Relaxed structures from a DFT study of the gas-phase abstraction MoBr4 + H → MoBr3 + HBr

They can include metastable forms and fragments. Learned potentials proposed many of the starting structures.

The products' complex (4 Br, 1 H and 1 Mo atoms, quartet), relaxed in ωB97X-D3(BJ):
6
pbc="F F F"
Mo -0.227 -0.194 -0.649
Br -1.255 -1.2 1.289
Br -0.642 2.045 -1.42
Br 1.524 0.976 1.105
Br -0.766 -1.643 -2.475
H 1.367 0.016 2.15

The reactants' complex (4 Br, 1 H and 1 Mo atoms, quartet), relaxed in ωB97X-D3(BJ):
6
pbc="F F F"
Mo 0.076 -0.216 -0.171
Br -0.998 -1.476 1.529
Br -1.274 1.708 -0.747
Br 2.229 0.506 0.521
Br 0.383 -1.682 -2.064
H -0.417 1.16 0.932
